Relaxed crystal structures

KAgTe (P63/mmc), relaxed in r2SCAN:
{"group": "P6_3/mmc", "cell": {"a": 4.795, "c": 9.564}, "sites": [["K", "2a", 0, 0, 0], ["Ag", "2c", "1/3", "2/3", 0.25], ["Te", "2d", "1/3", "2/3", 0.75]]}
